Relaxed point defects in Ta3Ni2Nb (Fd-3m)

Each is one defect in a periodic cell, named by the atoms that it adds and removes. Nearby atoms may have rearranged, and its site needn't be the most stable one. Unless it was free, the lattice is the bulk crystal's, which may come from another functional.

One Ta vacancy (Nb16Ni32Ta47), relaxed in r2SCAN:
95
Lattice="0 11.4358 0 -11.4358 0 0 0 0 11.4358" pbc="T T T"
Nb -2.7 2.858 0.001
Nb -5.785 0.127 0.127
Nb -8.56 8.681 0.086
Ni -5.056 2.446 0.413
Ni -9.074 6.284 0.446
Ni -3.28 0.477 0.477
Ta -6.998 4.427 0.505
Ni -10.944 8.141 0.55
Ta -1.301 10.068 0.817
Ta -9.813 3.585 1.273
Ta -4.16 9.346 1.332
Ta -0.391 1.429 1.429
Ta -6.433 7.147 1.429
Ta -2.22 7.147 1.429
Ta -4.16 4.949 1.527
Ta -9.813 10.709 1.586
Ta -1.301 4.226 2.042
Ni -10.944 6.153 2.309
Ni -5.056 0.413 2.446
Ni -3.28 2.382 2.382
Ni -9.074 8.01 2.413
Ta -6.998 9.868 2.354
Nb -5.785 2.732 2.732
Nb -8.56 5.613 2.773
Nb -2.7 0.001 2.858
Nb -11.43 8.498 2.937
Ni -8.098 3.192 3.192
Ni -6.178 5.139 3.321
Ni -2.366 9.033 3.366
Ni -0.35 10.889 3.406
Ta -4.441 7.233 3.501
Ta -9.813 1.273 3.585
Ta -10.719 4.059 4.059
Ta -1.301 2.042 4.226
Ta -1.538 6.274 4.213
Ta -3.632 4.271 4.271
Ta -7.258 7.761 4.333
Ta -4.905 9.984 4.311
Ta -6.998 0.505 4.427
Ta -9.265 9.802 4.493
Ta -4.16 1.527 4.949
Ta -10.194 6.936 4.943
Ni -6.178 3.321 5.139
Ni -8.167 5.17 5.17
Ni -0.541 8.985 5.31
Ni -2.366 10.929 5.261
Nb -8.56 2.773 5.613
Nb -5.817 5.706 5.706
Nb -2.939 8.551 5.743
Nb -11.43 11.357 5.797
Ni -10.944 2.309 6.153
Ni -3.461 6.175 6.175
Ni -5.373 8.095 6.199
Ni -9.074 0.446 6.284
Ta -1.538 4.213 6.274
Ta -7.258 9.962 6.533
Ta -10.194 4.943 6.936
Ta -6.433 1.429 7.147
Ta -2.22 1.429 7.147
Ta -8.211 7.147 7.147
Ta -0.827 7.147 7.147
Ta -4.441 10.794 7.062
Ta -4.441 3.501 7.233
Ta -10.194 9.352 7.358
Ta -7.258 4.333 7.761
Ni -9.074 2.413 8.01
Ta -1.538 10.082 8.021
Ni -10.944 0.55 8.141
Ni -5.373 6.199 8.095
Ni -3.461 8.12 8.12
Nb -11.43 2.937 8.498
Nb -2.939 5.743 8.551
Nb -5.817 8.589 8.589
Nb -8.56 0.086 8.681
Ni -2.366 3.366 9.033
Ni -0.541 5.31 8.985
Ni -8.167 9.125 9.125
Ni -6.178 10.974 9.155
Ta -4.16 1.332 9.346
Ta -10.194 7.358 9.352
Ta -9.265 4.493 9.802
Ta -6.998 2.354 9.868
Ta -4.905 4.311 9.984
Ta -7.258 6.533 9.962
Ta -3.632 10.024 10.024
Ta -1.301 0.817 10.068
Ta -1.538 8.021 10.082
Ta -10.719 10.236 10.236
Ta -9.813 1.586 10.709
Ta -4.441 7.062 10.794
Ni -0.35 3.406 10.889
Ni -2.366 5.261 10.929
Ni -6.178 9.155 10.974
Ni -8.098 11.103 11.103
Nb -11.43 5.797 11.357

One Nb vacancy (Nb15Ni32Ta48), relaxed in r2SCAN:
95
Lattice="0 11.4358 0 -11.4358 0 0 0 0 11.4358" pbc="T T T"
Nb -5.718 0 0
Nb -2.868 2.868 0
Nb 0 5.718 0
Nb -8.568 8.568 0
Ni -3.318 0.481 0.481
Ni -5.212 2.385 0.543
Ni -9.05 6.224 0.543
Ni -10.955 8.118 0.481
Ta -1.416 10.019 0.687
Ta -6.89 4.545 0.768
Ta -2.153 7.195 1.302
Ta -4.241 9.283 1.302
Ta -0.687 1.416 1.416
Ta -10.019 10.749 1.416
Ta -7.853 1.504 1.504
Ta -9.931 3.583 1.504
Ta -4.138 5.11 1.539
Ta -6.326 7.297 1.539
Ta -1.302 4.241 2.153
Ta -7.195 10.133 2.153
Ni -5.212 0.543 2.385
Ni -3.283 2.409 2.409
Ni -10.893 6.224 2.385
Ni -9.027 8.153 2.409
Nb -2.868 0 2.868
Nb -5.713 2.915 2.915
Nb -8.52 5.723 2.915
Nb 0 8.568 2.868
Ni -2.409 9.027 3.283
Ni -0.481 10.955 3.318
Ni -8.024 3.412 3.412
Ta -9.931 1.504 3.583
Ni -6.07 5.365 3.635
Ta -4.276 7.16 3.635
Ta -1.539 6.326 4.138
Ta -5.11 9.897 4.138
Ta -1.302 2.153 4.241
Ta -9.283 10.133 4.241
Ta -3.635 4.276 4.276
Ta -7.16 7.801 4.276
Ta -6.89 0.768 4.545
Ta -10.668 4.545 4.545
Ta -4.138 1.539 5.11
Ta -9.897 7.297 5.11
Ni -0.543 9.05 5.212
Ni -2.385 10.893 5.212
Ni -6.07 3.635 5.365
Ni -7.801 5.365 5.365
Nb 0 0 5.718
Nb -8.52 2.915 5.723
Nb -2.915 8.52 5.713
Ni -3.635 6.07 6.07
Ni -5.365 7.801 6.07
Ni -9.05 0.543 6.224
Ni -10.893 2.385 6.224
Ta -1.539 4.138 6.326
Ta -7.297 9.897 6.326
Ta -0.768 6.89 6.89
Ta -4.545 10.668 6.89
Ta -2.153 1.302 7.195
Ta -4.276 3.635 7.16
Ta -7.801 7.16 7.16
Ta -10.133 9.283 7.195
Ta -6.326 1.539 7.297
Ta -9.897 5.11 7.297
Ta -7.16 4.276 7.801
Ni -5.365 6.07 7.801
Ta -1.504 9.931 7.853
Ni -3.412 8.024 8.024
Ni -10.955 0.481 8.118
Ni -9.027 2.409 8.153
Nb -2.915 5.713 8.52
Nb -5.723 8.52 8.52
Nb -8.568 0 8.568
Nb 0 2.868 8.568
Ni -2.409 3.283 9.027
Ni -8.153 9.027 9.027
Ni -0.543 5.212 9.05
Ni -6.224 10.893 9.05
Ta -4.241 1.302 9.283
Ta -10.133 7.195 9.283
Ta -5.11 4.138 9.897
Ta -7.297 6.326 9.897
Ta -1.504 7.853 9.931
Ta -3.583 9.931 9.931
Ta -1.416 0.687 10.019
Ta -10.749 10.019 10.019
Ta -7.195 2.153 10.133
Ta -9.283 4.241 10.133
Ta -10.019 1.416 10.749
Ta -4.545 6.89 10.668
Ni -2.385 5.212 10.893
Ni -6.224 9.05 10.893
Ni -0.481 3.318 10.955
Ni -8.118 10.955 10.955

One Ni vacancy (Nb16Ni31Ta48), relaxed in r2SCAN:
95
Lattice="0 11.4358 0 -11.4358 0 0 0 0 11.4358" pbc="T T T"
Nb -2.82 2.885 0.099
Nb -8.551 8.616 0.099
Ta -7.251 4.185 0.417
Ni -3.236 0.481 0.481
Ni -5.22 2.358 0.53
Ni -9.078 6.216 0.53
Ni -10.955 8.2 0.481
Ta -1.223 10.213 0.83
Ta -4.429 4.951 1.344
Ta -6.485 7.007 1.344
Ta -2.1 7.328 1.303
Ta -4.108 9.336 1.303
Ta -7.845 1.439 1.439
Ta -9.997 3.591 1.439
Ta -0.665 1.689 1.689
Ta -9.747 10.771 1.689
Ta -1.622 4.505 2.156
Ta -6.931 9.814 2.156
Ni -5.22 0.53 2.358
Ni -10.906 6.216 2.358
Ni -3.542 2.458 2.458
Ni -8.977 7.894 2.458
Nb -2.82 0.099 2.885
Nb -6.051 2.869 2.869
Nb -8.566 5.385 2.869
Nb -11.337 8.616 2.885
Ta -4.269 7.167 3.327
Ni -2.295 9.141 3.318
Ni -0.453 10.983 3.434
Ni -6.155 5.281 3.453
Ta -9.997 1.439 3.591
Ta -7.251 0.417 4.185
Ta -11.019 4.185 4.185
Ta -3.701 4.234 4.234
Ta -1.489 6.509 4.166
Ta -7.202 7.735 4.234
Ta -4.927 9.947 4.166
Ta -1.622 2.156 4.505
Ta -9.28 9.814 4.505
Ta -4.429 1.344 4.951
Ta -10.092 7.007 4.951
Ni -6.155 3.453 5.281
Ni -7.982 5.281 5.281
Ni -0.507 9.025 5.282
Ni -2.41 10.929 5.282
Nb -8.566 2.869 5.385
Nb -2.901 8.535 5.658
Nb -5.626 5.809 5.809
Nb -0.017 11.419 5.805
Ni -3.205 6.068 6.068
Ni -5.368 8.231 6.068
Ni -9.078 0.53 6.216
Ni -10.906 2.358 6.216
Ta -1.489 4.166 6.509
Ta -7.269 9.947 6.509
Ta -6.485 1.344 7.007
Ta -10.092 4.951 7.007
Ta -0.716 7.084 7.084
Ta -4.352 10.719 7.084
Ta -4.269 3.327 7.167
Ta -8.109 7.167 7.167
Ta -2.1 1.303 7.328
Ta -10.132 9.336 7.328
Ta -7.202 4.234 7.735
Ni -8.977 2.458 7.894
Ni -3.44 7.996 7.996
Ta -1.465 9.971 7.955
Ni -10.955 0.481 8.2
Ni -5.368 6.068 8.231
Nb -2.901 5.658 8.535
Nb -5.777 8.535 8.535
Nb -8.551 0.099 8.616
Nb -11.337 2.885 8.616
Ni -0.507 5.282 9.025
Ni -6.154 10.929 9.025
Ni -2.295 3.318 9.141
Ni -8.118 9.141 9.141
Ta -4.108 1.303 9.336
Ta -10.132 7.328 9.336
Ta -6.931 2.156 9.814
Ta -9.28 4.505 9.814
Ta -4.927 4.166 9.947
Ta -7.269 6.509 9.947
Ta -1.465 7.955 9.971
Ta -3.481 9.971 9.971
Ta -1.223 0.83 10.213
Ta -10.606 10.213 10.213
Ta -4.352 7.084 10.719
Ta -9.747 1.689 10.771
Ni -2.41 5.282 10.929
Ni -6.154 9.025 10.929
Ni -0.453 3.434 10.983
Ni -8.002 10.983 10.983
Nb -0.017 5.805 11.419
Nb -5.631 11.419 11.419
